Relaxed surfaces of NbMo3O11 (Cm)

Miller indices refer to the conventional cell with roughly a = 28.1 Å, b = 3.8 Å, c = 3.9 Å, beta = 90.5°. A slab's termination, or an adsorbate's site, needn't be the most stable one. Unless it was free, the lattice is the bulk crystal's, which may come from another functional.

A (001) slab (9 Mo, 3 Nb and 33 O atoms), relaxed in RPBE with the first 19 atoms held:
45
Lattice="3.7678 0 0 1.8839 14.0868 0 0 0 27.5993" pbc="T T F"
O 3.768 1.761 11.623
O 3.768 5.662 11.637
O 1.884 8.295 11.676
O 1.884 12.054 11.78
Mo 1.884 8.281 13.379
Mo 1.884 12.083 13.481
O 1.884 10.033 13.75
O 1.884 6.179 13.804
O 3.768 7.907 13.77
O 1.884 13.942 13.826
O 1.884 1.795 13.867
O 3.768 3.708 13.87
O 3.768 11.998 13.852
Mo 3.768 1.709 14.21
Nb 3.768 5.52 14.162
O 3.768 1.694 15.909
O 3.768 5.595 15.923
O 1.884 8.228 15.962
O 1.884 11.986 16.066
O 1.884 8.263 7.144
O 1.884 12.243 7.342
Mo 1.884 8.327 8.824
Mo 1.884 12.192 9.017
O 1.884 10.077 9.19
O 1.884 6.173 9.346
O 3.768 7.868 9.275
O 0 0.002 9.42
O 3.768 12.086 9.433
O 1.884 1.927 9.499
O 3.768 3.831 9.466
Mo 3.768 1.801 9.926
Nb 3.768 5.623 9.894
Mo 1.884 8.173 17.659
Mo 1.884 11.968 17.768
O 3.768 7.867 18.126
O 1.884 9.925 18.136
O 1.884 6.149 18.159
O 3.768 11.857 18.215
O 1.884 13.771 18.248
O 1.884 1.645 18.308
O 3.768 3.569 18.324
Nb 3.768 5.427 18.555
Mo 3.768 1.598 18.688
O 3.768 5.588 20.257
O 3.768 1.544 20.362

A (001) slab (9 Mo, 3 Nb and 33 O atoms), relaxed in RPBE with the first 26 atoms held:
45
Lattice="3.7678 0 0 1.8839 14.0868 0 0 0 27.5993" pbc="T T F"
O 1.884 8.263 5.894
O 1.884 12.243 6.092
Mo 1.884 8.327 7.574
Mo 1.884 12.192 7.767
O 1.884 10.077 7.94
O 3.768 7.868 8.025
O 1.884 6.173 8.096
O 0 0.002 8.17
O 1.884 1.927 8.249
O 3.768 3.831 8.216
O 3.768 12.086 8.183
Nb 3.768 5.623 8.644
Mo 3.768 1.801 8.676
O 3.768 1.761 10.373
O 3.768 5.662 10.387
O 1.884 8.295 10.426
O 1.884 12.054 10.53
Mo 1.884 8.281 12.129
Mo 1.884 12.083 12.231
O 3.768 7.907 12.52
O 1.884 10.033 12.5
O 1.884 1.795 12.617
O 3.768 3.708 12.62
O 1.884 6.179 12.554
O 3.768 11.998 12.602
O 1.884 13.942 12.576
Nb 3.768 5.517 12.948
Mo 3.768 1.704 12.99
O 3.768 1.672 14.679
O 3.768 5.585 14.697
O 1.884 8.313 14.776
O 1.884 12.007 15.025
Mo 1.884 8.197 16.47
Mo 1.884 11.987 16.719
O 1.884 6.163 16.948
O 3.768 7.867 16.919
O 1.884 9.92 17.022
O 3.768 3.591 17.133
O 1.884 1.67 17.173
O 3.768 11.87 17.183
O 1.884 13.801 17.175
Nb 3.768 5.449 17.36
Mo 3.768 1.631 17.566
O 3.768 5.615 19.06
O 3.768 1.63 19.24

A (001) slab (9 Mo, 3 Nb and 33 O atoms), relaxed in RPBE with the first 26 atoms held:
45
Lattice="3.7678 0 0 1.8839 14.0868 0 0 0 27.5993" pbc="T T F"
O 3.768 1.544 5.988
O 3.768 5.588 6.092
Mo 3.768 1.598 7.662
Nb 3.768 5.427 7.794
O 1.884 1.645 8.042
O 3.768 3.569 8.026
O 3.768 11.857 8.134
O 1.884 13.771 8.101
O 1.884 6.149 8.19
O 3.768 7.867 8.224
O 1.884 9.925 8.214
Mo 1.884 11.968 8.582
Mo 1.884 8.173 8.691
O 1.884 11.986 10.283
O 3.768 1.694 10.441
O 3.768 5.595 10.426
O 1.884 8.228 10.387
Mo 3.768 1.709 12.14
Nb 3.768 5.52 12.187
O 1.884 1.795 12.482
O 3.768 3.708 12.479
O 1.884 6.179 12.546
O 3.768 11.998 12.497
O 1.884 13.942 12.523
O 3.768 7.907 12.579
O 1.884 10.033 12.6
Mo 1.884 12.082 12.892
Mo 1.884 8.285 12.991
O 1.884 12.061 14.586
O 3.768 5.623 14.708
O 1.884 8.305 14.691
O 3.768 1.738 14.932
Nb 3.768 5.628 16.456
Mo 3.768 1.796 16.62
O 3.768 3.857 16.956
O 1.884 6.184 16.992
O 3.768 12.078 17.038
O 1.884 1.93 17.07
O 3.768 7.864 17.102
O 1.884 14.074 17.111
O 1.884 10.069 17.227
Mo 1.884 12.173 17.471
Mo 1.884 8.311 17.566
O 1.884 12.178 19.145
O 1.884 8.219 19.245

A (001) slab with H added as an adsorbate (1 H, 18 Mo, 6 Nb and 66 O atoms), relaxed in RPBE with the first 52 atoms held:
91
Lattice="7.5356 0 0 1.8839 14.0868 0 0 0 27.5993" pbc="T T F"
O 1.884 8.263 5.894
O 5.652 8.263 5.894
O 1.884 12.243 6.092
O 5.652 12.243 6.092
Mo 1.884 8.327 7.574
Mo 5.652 8.327 7.574
Mo 1.884 12.192 7.767
Mo 5.652 12.192 7.767
O 1.884 10.077 7.94
O 5.652 10.077 7.94
O 3.768 7.868 8.025
O 7.536 7.868 8.025
O 1.884 6.173 8.096
O 5.652 6.173 8.096
O 0 0.002 8.17
O 3.768 0.002 8.17
O 1.884 1.927 8.249
O 5.652 1.927 8.249
O 3.768 3.831 8.216
O 7.536 3.831 8.216
O 3.768 12.086 8.183
O 7.536 12.086 8.183
Nb 3.768 5.623 8.644
Nb 7.536 5.623 8.644
Mo 3.768 1.801 8.676
Mo 7.536 1.801 8.676
O 3.768 1.761 10.373
O 7.536 1.761 10.373
O 3.768 5.662 10.387
O 7.536 5.662 10.387
O 1.884 8.295 10.426
O 5.652 8.295 10.426
O 1.884 12.054 10.53
O 5.652 12.054 10.53
Mo 1.884 8.281 12.129
Mo 5.652 8.281 12.129
Mo 1.884 12.083 12.231
Mo 5.652 12.083 12.231
O 3.768 7.907 12.52
O 7.536 7.907 12.52
O 1.884 10.033 12.5
O 5.652 10.033 12.5
O 1.884 1.795 12.617
O 5.652 1.795 12.617
O 3.768 3.708 12.62
O 7.536 3.708 12.62
O 1.884 6.179 12.554
O 5.652 6.179 12.554
O 3.768 11.998 12.602
O 7.536 11.998 12.602
O 1.884 13.942 12.576
O 5.652 13.942 12.576
Nb 3.768 5.517 12.919
Nb 7.536 5.51 12.93
Mo 3.767 1.7 12.983
Mo 7.535 1.684 12.991
O 7.535 1.645 14.684
O 3.767 1.674 14.676
O 3.757 5.593 14.674
O 7.548 5.557 14.725
O 1.89 8.343 14.729
O 5.653 8.291 14.676
O 5.645 12.028 14.9
O 1.879 11.96 15.043
Mo 1.885 8.185 16.411
Mo 5.653 8.225 16.382
Mo 5.645 12.067 16.603
Mo 1.878 11.866 16.729
O 1.857 6.137 16.82
O 5.679 6.069 16.786
O 3.809 7.792 16.871
O 7.491 7.865 16.86
O 5.616 9.922 16.876
O 3.748 3.607 16.951
O 7.546 3.639 16.977
Nb 7.527 5.412 17.018
O 5.661 13.863 16.998
O 1.85 1.644 17.068
O 5.676 1.668 17.067
O 1.899 9.934 17.06
O 7.462 11.841 17.132
O 3.826 11.873 17.139
Nb 3.774 5.459 17.206
O 1.865 13.713 17.317
Mo 3.763 1.686 17.411
Mo 7.531 1.494 17.501
O 3.78 5.583 18.92
O 7.527 5.616 18.907
O 3.763 1.688 19.089
O 7.531 1.711 19.169
H 7.527 4.948 19.611

A (001) slab (18 Mo, 6 Nb and 66 O atoms), relaxed in RPBE with the first 52 atoms held:
90
Lattice="7.5356 0 0 1.8839 14.0868 0 0 0 27.5993" pbc="T T F"
O 1.884 8.263 5.894
O 5.652 8.263 5.894
O 1.884 12.243 6.092
O 5.652 12.243 6.092
Mo 1.884 8.327 7.574
Mo 5.652 8.327 7.574
Mo 1.884 12.192 7.767
Mo 5.652 12.192 7.767
O 1.884 10.077 7.94
O 5.652 10.077 7.94
O 3.768 7.868 8.025
O 7.536 7.868 8.025
O 1.884 6.173 8.096
O 5.652 6.173 8.096
O 0 0.002 8.17
O 3.768 0.002 8.17
O 1.884 1.927 8.249
O 5.652 1.927 8.249
O 3.768 3.831 8.216
O 7.536 3.831 8.216
O 3.768 12.086 8.183
O 7.536 12.086 8.183
Nb 3.768 5.623 8.644
Nb 7.536 5.623 8.644
Mo 3.768 1.801 8.676
Mo 7.536 1.801 8.676
O 3.768 1.761 10.373
O 7.536 1.761 10.373
O 3.768 5.662 10.387
O 7.536 5.662 10.387
O 1.884 8.295 10.426
O 5.652 8.295 10.426
O 1.884 12.054 10.53
O 5.652 12.054 10.53
Mo 1.884 8.281 12.129
Mo 5.652 8.281 12.129
Mo 1.884 12.083 12.231
Mo 5.652 12.083 12.231
O 3.768 7.907 12.52
O 7.536 7.907 12.52
O 1.884 10.033 12.5
O 5.652 10.033 12.5
O 1.884 1.795 12.617
O 5.652 1.795 12.617
O 3.768 3.708 12.62
O 7.536 3.708 12.62
O 1.884 6.179 12.554
O 5.652 6.179 12.554
O 3.768 11.998 12.602
O 7.536 11.998 12.602
O 1.884 13.942 12.576
O 5.652 13.942 12.576
Nb 3.768 5.519 12.949
Nb 7.535 5.519 12.948
Mo 3.768 1.708 12.991
Mo 7.536 1.709 12.991
O 3.768 1.674 14.68
O 7.536 1.678 14.68
O 3.769 5.583 14.698
O 7.535 5.584 14.697
O 1.885 8.305 14.772
O 5.65 8.306 14.778
O 1.883 12.017 15.006
O 5.651 11.998 15.021
Mo 1.886 8.198 16.469
Mo 5.649 8.191 16.472
Mo 1.883 12.004 16.702
Mo 5.651 11.97 16.715
O 3.761 7.877 16.92
O 7.541 7.852 16.919
O 1.887 6.158 16.957
O 5.647 6.166 16.96
O 1.875 9.917 17.009
O 5.658 9.922 17.029
O 3.768 3.585 17.147
O 7.534 3.6 17.141
O 1.883 1.669 17.175
O 5.65 1.667 17.175
O 3.756 11.866 17.167
O 7.545 11.871 17.171
O 1.885 13.809 17.153
O 5.649 13.787 17.182
Nb 3.766 5.439 17.374
Nb 7.536 5.46 17.373
Mo 3.766 1.614 17.572
Mo 7.534 1.645 17.563
O 3.766 5.609 19.075
O 7.535 5.622 19.074
O 3.767 1.61 19.246
O 7.534 1.628 19.238
